Relaxed structures from a DFT study of Mn on Ir's site at the 1/2⟨110⟩ edge dislocation in Ir (Fm-3m)

They can include metastable forms and reference structures, such as a clean host or a free molecule. Learned potentials proposed many of the starting structures, and made any amorphous part.

The defect in the dipole's cell (Ir743Mn, net moment 1.9 μB), relaxed in PBEsol with the first 504 atoms held:
744
Lattice="42.242 0 0 0.0701 26.5451 2.3458 0 0 9.383" pbc="T T T"
Ir 19.674 1.133 0.743
Ir 2.668 1.22 0.73
Ir 16.853 1.278 0.72
Ir 5.489 1.352 0.706
Ir 8.315 1.439 0.677
Ir 11.181 1.449 0.669
Ir 14.026 1.4 0.69
Ir 28.224 7.383 0.734
Ir 30.926 7.353 0.733
Ir 33.63 7.372 0.733
Ir 36.332 7.435 0.734
Ir 25.526 7.457 0.736
Ir 39.026 7.532 0.736
Ir 22.84 7.565 0.741
Ir 41.702 7.654 0.747
Ir 33.708 0.748 0.805
Ir 36.507 0.834 0.788
Ir 39.303 0.955 0.769
Ir 42.103 1.085 0.75
Ir 20.177 7.7 0.76
Ir 2.107 7.796 0.775
Ir 17.555 7.863 0.803
Ir 4.707 7.96 0.83
Ir 7.276 8.044 0.896
Ir 9.841 8.022 0.949
Ir 12.414 8.031 0.931
Ir 14.977 8.009 0.867
Ir 6.8 3.602 1.431
Ir 9.733 3.622 1.377
Ir 12.665 3.618 1.392
Ir 26.747 3.003 1.547
Ir 23.969 3.109 1.533
Ir 37.836 3.08 1.538
Ir 21.181 3.238 1.515
Ir 40.616 3.198 1.523
Ir 1.162 3.329 1.503
Ir 18.383 3.382 1.49
Ir 3.962 3.468 1.474
Ir 15.565 3.534 1.456
Ir 34.949 9.616 1.505
Ir 37.622 9.698 1.511
Ir 40.283 9.813 1.522
Ir 0.686 9.95 1.541
Ir 40.096 16.521 1.542
Ir 29.52 2.937 1.554
Ir 32.292 2.931 1.555
Ir 35.063 2.984 1.55
Ir 18.97 10.005 1.554
Ir 3.313 10.1 1.57
Ir 5.931 10.223 1.606
Ir 13.737 10.248 1.623
Ir 16.351 10.158 1.589
Ir 8.541 10.271 1.633
Ir 11.137 10.272 1.638
Ir 0.492 16.664 1.564
Ir 3.149 16.787 1.577
Ir 5.818 16.881 1.584
Ir 8.494 16.936 1.588
Ir 11.169 16.945 1.59
Ir 13.844 16.908 1.586
Ir 8.284 5.759 2.011
Ir 11.192 5.761 1.983
Ir 14.15 5.728 2.069
Ir 17.116 5.632 2.23
Ir 5.264 5.703 2.182
Ir 30.916 5.138 2.314
Ir 25.435 5.249 2.306
Ir 28.178 5.171 2.312
Ir 33.652 5.159 2.313
Ir 36.393 5.227 2.308
Ir 39.138 5.327 2.3
Ir 22.684 5.359 2.296
Ir 41.892 5.447 2.288
Ir 19.923 5.49 2.277
Ir 2.424 5.579 2.26
Ir 36.253 11.873 2.282
Ir 38.904 11.98 2.296
Ir 41.544 12.115 2.315
Ir 1.937 12.261 2.339
Ir 38.68 18.671 2.3
Ir 41.312 18.822 2.337
Ir 40.864 25.39 2.347
Ir 1.424 25.523 2.329
Ir 4.221 25.648 2.309
Ir 18.241 25.573 2.321
Ir 7.017 25.749 2.291
Ir 15.44 25.696 2.301
Ir 9.823 25.798 2.282
Ir 12.638 25.779 2.285
Ir 17.726 12.317 2.352
Ir 4.569 12.395 2.368
Ir 15.094 12.433 2.383
Ir 7.204 12.476 2.398
Ir 9.835 12.503 2.415
Ir 12.462 12.49 2.409
Ir 1.739 18.95 2.353
Ir 4.428 19.056 2.357
Ir 7.128 19.131 2.358
Ir 15.235 19.091 2.356
Ir 9.832 19.166 2.358
Ir 12.534 19.152 2.358
Ir 38.052 25.254 2.368
Ir 6.901 1.404 3.036
Ir 12.611 1.437 3.022
Ir 9.741 1.451 3.015
Ir 35.109 0.785 3.143
Ir 37.904 0.892 3.124
Ir 40.702 1.019 3.105
Ir 21.08 1.062 3.099
Ir 1.263 1.153 3.086
Ir 18.266 1.205 3.077
Ir 4.078 1.289 3.065
Ir 15.44 1.345 3.052
Ir 26.874 7.415 3.08
Ir 29.575 7.362 3.079
Ir 32.278 7.357 3.079
Ir 34.981 7.399 3.079
Ir 24.181 7.507 3.083
Ir 37.68 7.48 3.08
Ir 21.505 7.63 3.094
Ir 40.367 7.59 3.086
Ir 0.788 7.722 3.104
Ir 18.86 7.777 3.123
Ir 3.413 7.877 3.145
Ir 37.529 14.145 3.074
Ir 40.161 14.284 3.102
Ir 0.554 14.429 3.126
Ir 3.196 14.561 3.144
Ir 16.465 14.604 3.149
Ir 0.226 21.094 3.146
Ir 2.979 21.211 3.135
Ir 5.723 21.307 3.128
Ir 13.938 21.339 3.125
Ir 8.463 21.368 3.123
Ir 11.2 21.38 3.123
Ir 16.264 7.949 3.179
Ir 5.994 8.019 3.209
Ir 13.695 8.034 3.247
Ir 5.849 14.661 3.157
Ir 8.505 14.715 3.168
Ir 11.159 14.723 3.171
Ir 13.813 14.687 3.163
Ir 39.701 20.963 3.17
Ir 8.557 8.041 3.273
Ir 11.129 8.018 3.297
Ir 8.262 3.624 3.741
Ir 11.193 3.619 3.722
Ir 19.783 3.308 3.849
Ir 2.56 3.398 3.836
Ir 5.374 3.54 3.803
Ir 16.979 3.456 3.82
Ir 14.134 3.597 3.773
Ir 33.611 9.59 3.849
Ir 30.906 2.926 3.9
Ir 28.134 2.964 3.897
Ir 33.677 2.951 3.899
Ir 36.449 3.028 3.89
Ir 25.36 3.052 3.886
Ir 39.225 3.137 3.877
Ir 22.576 3.172 3.871
Ir 42.009 3.262 3.859
Ir 36.286 9.652 3.853
Ir 38.954 9.752 3.861
Ir 20.285 9.927 3.886
Ir 41.608 9.879 3.876
Ir 2.001 10.024 3.9
Ir 17.659 10.085 3.916
Ir 4.623 10.17 3.934
Ir 38.783 16.446 3.872
Ir 41.413 16.594 3.9
Ir 1.818 16.728 3.917
Ir 4.482 16.838 3.927
Ir 7.156 16.914 3.933
Ir 9.832 16.946 3.935
Ir 12.507 16.933 3.934
Ir 15.18 16.873 3.929
Ir 40.962 23.214 3.93
Ir 1.507 23.342 3.911
Ir 4.286 23.459 3.897
Ir 7.058 23.548 3.886
Ir 15.374 23.501 3.892
Ir 9.83 23.593 3.882
Ir 12.601 23.575 3.884
Ir 15.043 10.213 3.953
Ir 7.238 10.257 3.968
Ir 9.84 10.274 3.984
Ir 12.435 10.265 3.979
Ir 38.165 23.075 3.957
Ir 9.744 5.763 4.33
Ir 6.777 5.737 4.43
Ir 12.648 5.752 4.35
Ir 15.676 5.691 4.517
Ir 24.061 5.301 4.647
Ir 37.765 5.274 4.65
Ir 21.305 5.423 4.634
Ir 40.514 5.385 4.641
Ir 1.031 5.513 4.623
Ir 3.833 5.646 4.58
Ir 18.526 5.561 4.604
Ir 37.58 11.921 4.634
Ir 5.619 25.703 4.646
Ir 14.04 25.745 4.637
Ir 8.418 25.781 4.63
Ir 11.232 25.798 4.628
Ir 29.547 5.148 4.66
Ir 32.284 5.142 4.66
Ir 26.807 5.205 4.655
Ir 35.022 5.188 4.657
Ir 40.225 12.045 4.651
Ir 0.62 12.187 4.672
Ir 3.253 12.332 4.699
Ir 5.886 12.443 4.729
Ir 16.41 12.382 4.713
Ir 13.778 12.468 4.744
Ir 39.99 18.75 4.668
Ir 0.401 18.888 4.692
Ir 3.081 19.006 4.701
Ir 5.777 19.098 4.703
Ir 13.885 19.127 4.703
Ir 8.48 19.154 4.704
Ir 11.183 19.165 4.704
Ir 36.641 25.188 4.726
Ir 39.46 25.323 4.703
Ir 42.266 25.457 4.684
Ir 2.823 25.587 4.665
Ir 16.84 25.638 4.656
Ir 8.52 12.495 4.755
Ir 11.148 12.501 4.761
Ir 19.675 1.132 5.434
Ir 42.103 1.085 5.442
Ir 2.668 1.22 5.422
Ir 16.853 1.279 5.411
Ir 5.489 1.353 5.398
Ir 8.315 1.439 5.369
Ir 11.181 1.449 5.36
Ir 14.027 1.4 5.381
Ir 28.224 7.383 5.425
Ir 30.926 7.353 5.424
Ir 33.63 7.372 5.425
Ir 36.332 7.435 5.425
Ir 25.526 7.457 5.427
Ir 39.026 7.532 5.428
Ir 22.84 7.565 5.433
Ir 41.702 7.653 5.439
Ir 38.845 14.211 5.434
Ir 33.708 0.748 5.496
Ir 36.507 0.834 5.479
Ir 39.303 0.955 5.46
Ir 20.177 7.7 5.451
Ir 2.107 7.796 5.467
Ir 17.555 7.863 5.494
Ir 4.706 7.96 5.521
Ir 41.478 14.357 5.46
Ir 1.874 14.498 5.481
Ir 4.521 14.617 5.497
Ir 7.177 14.694 5.509
Ir 9.832 14.725 5.517
Ir 12.485 14.711 5.514
Ir 15.139 14.652 5.502
Ir 38.296 20.897 5.538
Ir 41.089 21.03 5.501
Ir 1.604 21.155 5.486
Ir 4.352 21.263 5.477
Ir 7.094 21.343 5.471
Ir 15.309 21.3 5.474
Ir 9.832 21.38 5.468
Ir 12.568 21.366 5.469
Ir 7.276 8.044 5.588
Ir 9.841 8.022 5.641
Ir 12.414 8.031 5.622
Ir 14.977 8.009 5.559
Ir 15.564 3.534 6.148
Ir 6.8 3.602 6.122
Ir 9.733 3.622 6.068
Ir 12.665 3.618 6.084
Ir 29.52 2.937 6.245
Ir 32.292 2.931 6.246
Ir 26.747 3.003 6.238
Ir 35.063 2.984 6.241
Ir 23.969 3.109 6.225
Ir 37.836 3.08 6.229
Ir 21.181 3.238 6.207
Ir 40.616 3.198 6.214
Ir 1.162 3.329 6.194
Ir 18.384 3.381 6.181
Ir 3.962 3.468 6.166
Ir 34.949 9.616 6.197
Ir 37.622 9.698 6.203
Ir 40.283 9.813 6.213
Ir 0.686 9.95 6.232
Ir 18.97 10.005 6.245
Ir 40.096 16.521 6.234
Ir 2.897 23.403 6.249
Ir 16.763 23.449 6.244
Ir 5.673 23.508 6.236
Ir 13.988 23.544 6.232
Ir 8.444 23.577 6.229
Ir 11.215 23.592 6.228
Ir 3.313 10.1 6.262
Ir 5.931 10.223 6.298
Ir 13.737 10.248 6.314
Ir 16.351 10.158 6.28
Ir 8.541 10.271 6.324
Ir 11.137 10.272 6.33
Ir 0.492 16.664 6.256
Ir 3.149 16.787 6.269
Ir 5.818 16.881 6.276
Ir 8.494 16.936 6.28
Ir 11.169 16.945 6.281
Ir 13.844 16.908 6.277
Ir 39.565 23.145 6.288
Ir 0.115 23.28 6.266
Ir 8.284 5.759 6.702
Ir 11.192 5.761 6.675
Ir 14.15 5.728 6.76
Ir 17.116 5.632 6.922
Ir 5.264 5.703 6.873
Ir 30.916 5.138 7.006
Ir 25.435 5.249 6.998
Ir 28.178 5.17 7.004
Ir 33.652 5.159 7.005
Ir 36.393 5.227 7
Ir 39.138 5.327 6.992
Ir 22.684 5.359 6.987
Ir 41.892 5.447 6.98
Ir 19.923 5.49 6.968
Ir 2.424 5.579 6.952
Ir 36.253 11.873 6.973
Ir 38.904 11.98 6.988
Ir 41.544 12.115 7.006
Ir 1.936 12.261 7.031
Ir 17.726 12.317 7.043
Ir 38.68 18.671 6.992
Ir 41.312 18.822 7.029
Ir 1.739 18.95 7.044
Ir 4.428 19.056 7.048
Ir 7.128 19.131 7.049
Ir 15.235 19.091 7.048
Ir 9.832 19.166 7.05
Ir 12.534 19.152 7.049
Ir 40.864 25.39 7.039
Ir 1.424 25.523 7.02
Ir 4.221 25.648 7.001
Ir 18.241 25.573 7.013
Ir 7.017 25.749 6.983
Ir 15.441 25.696 6.992
Ir 9.823 25.798 6.973
Ir 12.638 25.779 6.977
Ir 4.569 12.395 7.059
Ir 15.094 12.433 7.075
Ir 7.204 12.476 7.089
Ir 9.835 12.503 7.106
Ir 12.462 12.49 7.101
Ir 38.052 25.254 7.06
Ir 15.44 1.345 7.743
Ir 6.901 1.405 7.728
Ir 12.611 1.437 7.714
Ir 9.741 1.451 7.706
Ir 35.109 0.785 7.834
Ir 37.904 0.892 7.816
Ir 40.702 1.019 7.797
Ir 21.08 1.062 7.791
Ir 1.264 1.153 7.778
Ir 18.266 1.205 7.769
Ir 4.078 1.289 7.756
Ir 26.874 7.415 7.772
Ir 29.575 7.362 7.77
Ir 32.278 7.357 7.77
Ir 34.981 7.399 7.771
Ir 24.181 7.507 7.775
Ir 37.68 7.48 7.772
Ir 21.505 7.63 7.786
Ir 40.367 7.59 7.777
Ir 0.788 7.722 7.796
Ir 18.86 7.777 7.815
Ir 3.413 7.877 7.837
Ir 37.529 14.145 7.766
Ir 40.161 14.284 7.794
Ir 0.554 14.429 7.817
Ir 3.196 14.561 7.835
Ir 16.465 14.604 7.841
Ir 5.849 14.661 7.849
Ir 0.226 21.094 7.838
Ir 2.979 21.211 7.827
Ir 5.723 21.307 7.819
Ir 13.938 21.339 7.817
Ir 8.463 21.368 7.815
Ir 11.2 21.38 7.814
Ir 16.264 7.949 7.87
Ir 5.994 8.019 7.9
Ir 13.695 8.034 7.938
Ir 8.505 14.715 7.86
Ir 11.159 14.723 7.863
Ir 13.813 14.687 7.855
Ir 39.701 20.963 7.862
Ir 8.558 8.041 7.964
Ir 11.129 8.018 7.988
Ir 8.262 3.625 8.433
Ir 11.194 3.619 8.413
Ir 19.783 3.308 8.541
Ir 2.56 3.398 8.527
Ir 5.374 3.54 8.494
Ir 16.979 3.456 8.511
Ir 14.134 3.597 8.465
Ir 33.611 9.59 8.54
Ir 36.286 9.652 8.545
Ir 30.906 2.926 8.592
Ir 28.134 2.964 8.589
Ir 33.677 2.951 8.591
Ir 36.449 3.028 8.582
Ir 25.359 3.052 8.578
Ir 39.225 3.137 8.568
Ir 22.576 3.172 8.562
Ir 42.009 3.262 8.551
Ir 38.954 9.752 8.553
Ir 20.285 9.927 8.577
Ir 41.608 9.879 8.567
Ir 2.001 10.024 8.591
Ir 17.659 10.085 8.608
Ir 4.623 10.17 8.625
Ir 15.043 10.213 8.644
Ir 38.783 16.446 8.564
Ir 41.413 16.594 8.592
Ir 1.818 16.728 8.609
Ir 4.482 16.838 8.619
Ir 7.156 16.914 8.624
Ir 9.832 16.946 8.627
Ir 12.507 16.933 8.625
Ir 15.18 16.873 8.62
Ir 38.165 23.075 8.649
Ir 40.962 23.214 8.622
Ir 1.507 23.342 8.603
Ir 4.286 23.459 8.588
Ir 7.058 23.548 8.577
Ir 15.374 23.501 8.583
Ir 9.83 23.593 8.574
Ir 12.601 23.575 8.575
Ir 7.238 10.257 8.659
Ir 9.84 10.274 8.675
Ir 12.435 10.265 8.671
Ir 9.744 5.764 9.022
Ir 12.648 5.752 9.041
Ir 6.776 5.737 9.122
Ir 15.676 5.691 9.209
Ir 26.807 5.205 9.347
Ir 35.022 5.188 9.348
Ir 24.061 5.301 9.339
Ir 37.765 5.274 9.342
Ir 21.305 5.423 9.326
Ir 40.515 5.385 9.332
Ir 1.031 5.513 9.315
Ir 3.833 5.646 9.271
Ir 18.526 5.561 9.295
Ir 37.58 11.921 9.326
Ir 40.225 12.045 9.342
Ir 16.84 25.638 9.348
Ir 5.619 25.703 9.337
Ir 14.04 25.745 9.329
Ir 8.418 25.781 9.322
Ir 11.232 25.798 9.319
Ir 29.547 5.148 9.351
Ir 32.284 5.142 9.352
Ir 0.62 12.187 9.363
Ir 3.253 12.332 9.39
Ir 5.886 12.443 9.421
Ir 16.41 12.382 9.404
Ir 8.52 12.495 9.446
Ir 13.777 12.468 9.436
Ir 39.99 18.75 9.36
Ir 0.401 18.888 9.384
Ir 3.081 19.006 9.393
Ir 5.777 19.098 9.395
Ir 13.885 19.127 9.395
Ir 8.48 19.154 9.395
Ir 11.183 19.165 9.395
Ir 36.641 25.188 9.417
Ir 39.46 25.323 9.395
Ir 42.266 25.457 9.375
Ir 2.823 25.587 9.356
Ir 11.148 12.501 9.452
Ir 38.845 14.211 10.126
Ir 41.478 14.357 10.152
Ir 1.874 14.498 10.172
Ir 4.521 14.617 10.188
Ir 7.177 14.694 10.201
Ir 9.832 14.725 10.209
Ir 12.485 14.711 10.206
Ir 15.139 14.652 10.194
Ir 38.296 20.897 10.23
Ir 41.089 21.03 10.192
Ir 1.604 21.155 10.178
Ir 4.352 21.263 10.168
Ir 7.094 21.343 10.162
Ir 15.309 21.3 10.166
Ir 9.832 21.38 10.16
Ir 12.568 21.366 10.161
Ir 2.897 23.403 10.941
Ir 16.763 23.449 10.936
Ir 5.673 23.508 10.928
Ir 13.988 23.544 10.924
Ir 8.444 23.577 10.92
Ir 11.215 23.592 10.92
Ir 39.565 23.145 10.979
Ir 0.115 23.28 10.957
Ir 30.895 0.718 0.809
Ir 28.086 0.759 0.804
Ir 25.286 0.859 0.784
Ir 22.487 0.988 0.763
Ir 26.925 9.634 1.506
Ir 29.598 9.582 1.502
Ir 32.273 9.577 1.501
Ir 24.257 9.727 1.515
Ir 21.604 9.854 1.529
Ir 27.047 16.311 1.464
Ir 29.644 16.264 1.452
Ir 32.243 16.253 1.45
Ir 34.852 16.274 1.473
Ir 24.438 16.407 1.515
Ir 37.47 16.373 1.508
Ir 21.815 16.569 1.548
Ir 19.174 16.711 1.569
Ir 16.515 16.828 1.579
Ir 28.363 18.503 2.126
Ir 30.943 18.511 2.127
Ir 33.521 18.475 2.17
Ir 36.09 18.518 2.239
Ir 28.289 11.823 2.271
Ir 30.941 11.797 2.264
Ir 33.596 11.812 2.27
Ir 25.635 11.896 2.285
Ir 22.989 12.017 2.301
Ir 20.355 12.164 2.324
Ir 25.815 18.524 2.259
Ir 23.239 18.714 2.313
Ir 20.6 18.867 2.344
Ir 21.05 25.433 2.341
Ir 17.927 18.994 2.354
Ir 26.693 25.15 2.392
Ir 29.523 25.072 2.416
Ir 32.399 25.073 2.421
Ir 35.229 25.132 2.395
Ir 23.871 25.282 2.361
Ir 29.632 14.03 3.023
Ir 32.259 14.022 3.022
Ir 34.893 14.055 3.043
Ir 26.686 0.803 3.14
Ir 23.886 0.923 3.12
Ir 27.002 14.068 3.051
Ir 24.372 14.179 3.08
Ir 21.742 14.33 3.11
Ir 19.109 14.48 3.132
Ir 19.436 21.14 3.144
Ir 16.683 21.254 3.133
Ir 29.49 0.733 3.154
Ir 32.304 0.725 3.154
Ir 36.879 20.834 3.231
Ir 25.035 20.858 3.224
Ir 22.205 21.003 3.167
Ir 28.018 20.773 3.401
Ir 33.873 20.767 3.406
Ir 30.955 20.76 3.453
Ir 28.261 9.602 3.849
Ir 30.935 9.574 3.846
Ir 25.744 16.337 3.846
Ir 28.352 16.27 3.805
Ir 30.948 16.253 3.795
Ir 33.548 16.254 3.805
Ir 36.162 16.313 3.836
Ir 25.59 9.675 3.856
Ir 22.929 9.787 3.867
Ir 23.127 16.487 3.88
Ir 20.496 16.642 3.906
Ir 17.846 16.773 3.921
Ir 20.946 23.257 3.926
Ir 18.155 23.39 3.907
Ir 29.484 22.898 4.049
Ir 35.337 22.936 3.995
Ir 26.575 22.955 3.99
Ir 23.747 23.108 3.952
Ir 32.418 22.897 4.058
Ir 29.664 18.503 4.479
Ir 32.241 18.496 4.483
Ir 34.807 18.48 4.55
Ir 29.616 11.805 4.612
Ir 32.269 11.798 4.612
Ir 34.924 11.837 4.621
Ir 26.962 11.857 4.622
Ir 24.311 11.951 4.638
Ir 27.104 18.491 4.558
Ir 24.537 18.624 4.633
Ir 37.381 18.587 4.617
Ir 21.671 12.088 4.658
Ir 19.041 12.242 4.683
Ir 21.924 18.794 4.679
Ir 19.266 18.934 4.695
Ir 16.583 19.047 4.701
Ir 25.28 25.213 4.722
Ir 22.457 25.36 4.698
Ir 19.645 25.504 4.677
Ir 28.106 25.101 4.755
Ir 30.958 25.068 4.769
Ir 33.818 25.091 4.756
Ir 28.319 14.045 5.381
Ir 30.947 14.021 5.366
Ir 33.575 14.032 5.377
Ir 25.685 14.117 5.414
Ir 36.211 14.092 5.404
Ir 23.056 14.254 5.442
Ir 30.897 0.72 5.501
Ir 28.086 0.761 5.495
Ir 25.287 0.86 5.476
Ir 22.485 0.991 5.455
Ir 20.427 14.407 5.468
Ir 17.789 14.546 5.487
Ir 23.608 20.932 5.536
Ir 20.817 21.075 5.5
Ir 18.059 21.2 5.484
Ir 26.499 20.807 5.651
Ir 35.396 20.793 5.661
Ir 29.499 20.76 5.787
Ir 32.395 20.757 5.794
Ir 29.654 16.252 6.147
Ir 32.246 16.25 6.145
Ir 26.924 9.635 6.197
Ir 29.598 9.582 6.193
Ir 32.272 9.579 6.194
Ir 24.257 9.727 6.207
Ir 21.605 9.856 6.221
Ir 27.05 16.293 6.171
Ir 34.853 16.274 6.164
Ir 24.438 16.41 6.213
Ir 37.471 16.373 6.2
Ir 21.817 16.568 6.243
Ir 19.174 16.711 6.261
Ir 16.515 16.828 6.271
Ir 25.157 23.03 6.317
Ir 36.758 23.005 6.319
Ir 22.347 23.185 6.284
Ir 19.549 23.326 6.262
Ir 28.018 22.907 6.371
Ir 30.949 22.901 6.407
Ir 33.89 22.898 6.375
Ir 30.95 18.508 6.816
Ir 28.384 18.473 6.861
Ir 33.523 18.476 6.861
Ir 36.091 18.518 6.93
Ir 28.288 11.824 6.963
Ir 30.94 11.801 6.957
Ir 33.595 11.813 6.962
Ir 25.636 11.896 6.977
Ir 22.991 12.021 6.994
Ir 20.356 12.165 7.015
Ir 25.844 18.535 6.974
Ir 23.25 18.717 7.006
Ir 20.604 18.867 7.033
Ir 17.929 18.994 7.045
Ir 21.05 25.433 7.033
Ir 26.692 25.149 7.083
Ir 29.524 25.077 7.111
Ir 32.396 25.07 7.11
Ir 35.229 25.131 7.086
Ir 23.869 25.286 7.056
Ir 29.633 14.027 7.717
Ir 32.259 14.025 7.716
Ir 27.003 14.079 7.742
Ir 34.892 14.056 7.735
Ir 29.489 0.732 7.845
Ir 32.304 0.725 7.846
Ir 26.686 0.804 7.832
Ir 23.888 0.922 7.811
Ir 24.369 14.172 7.771
Ir 21.742 14.332 7.802
Ir 19.109 14.48 7.824
Ir 19.438 21.139 7.837
Ir 16.684 21.254 7.824
Ir 36.881 20.834 7.923
Ir 25.028 20.856 7.916
Ir 22.206 21.004 7.859
Ir 28.043 20.746 8.111
Ir 30.94 20.757 8.145
Ir 33.871 20.768 8.098
Ir 28.261 9.603 8.541
Ir 30.935 9.575 8.538
Ir 25.59 9.675 8.548
Ir 25.751 16.345 8.542
Ir 28.337 16.294 8.505
Ir 30.941 16.26 8.487
Ir 33.545 16.255 8.497
Ir 36.16 16.314 8.527
Ir 22.928 9.787 8.558
Ir 23.133 16.494 8.573
Ir 20.499 16.642 8.598
Ir 17.847 16.773 8.612
Ir 23.75 23.108 8.647
Ir 20.947 23.257 8.618
Ir 18.156 23.39 8.598
Ir 26.585 22.943 8.683
Ir 29.488 22.904 8.749
Ir 32.411 22.896 8.745
Ir 35.339 22.936 8.686
Mn 27.107 18.49 9.24
Ir 29.613 18.516 9.18
Ir 32.229 18.496 9.176
Ir 34.798 18.481 9.24
Ir 29.614 11.805 9.304
Ir 32.268 11.8 9.303
Ir 34.924 11.837 9.313
Ir 26.961 11.859 9.315
Ir 24.311 11.951 9.331
Ir 21.671 12.088 9.349
Ir 24.598 18.627 9.326
Ir 37.376 18.587 9.309
Ir 19.04 12.242 9.374
Ir 21.937 18.796 9.37
Ir 19.276 18.934 9.387
Ir 16.587 19.047 9.393
Ir 28.103 25.102 9.445
Ir 33.817 25.089 9.446
Ir 25.284 25.211 9.412
Ir 22.457 25.361 9.39
Ir 19.645 25.504 9.368
Ir 30.96 25.07 9.462
Ir 28.317 14.048 10.071
Ir 30.943 14.025 10.057
Ir 33.574 14.033 10.068
Ir 25.687 14.121 10.102
Ir 36.21 14.093 10.096
Ir 23.057 14.253 10.132
Ir 20.427 14.407 10.159
Ir 17.789 14.546 10.179
Ir 23.607 20.929 10.227
Ir 20.82 21.075 10.191
Ir 18.059 21.199 10.175
Ir 26.487 20.752 10.316
Ir 35.395 20.793 10.352
Ir 29.507 20.769 10.484
Ir 32.4 20.755 10.482
Ir 25.161 23.027 11.006
Ir 36.757 23.005 11.011
Ir 22.347 23.183 10.976
Ir 19.549 23.326 10.953
Ir 27.999 22.899 11.054
Ir 30.964 22.902 11.101
Ir 33.888 22.898 11.064
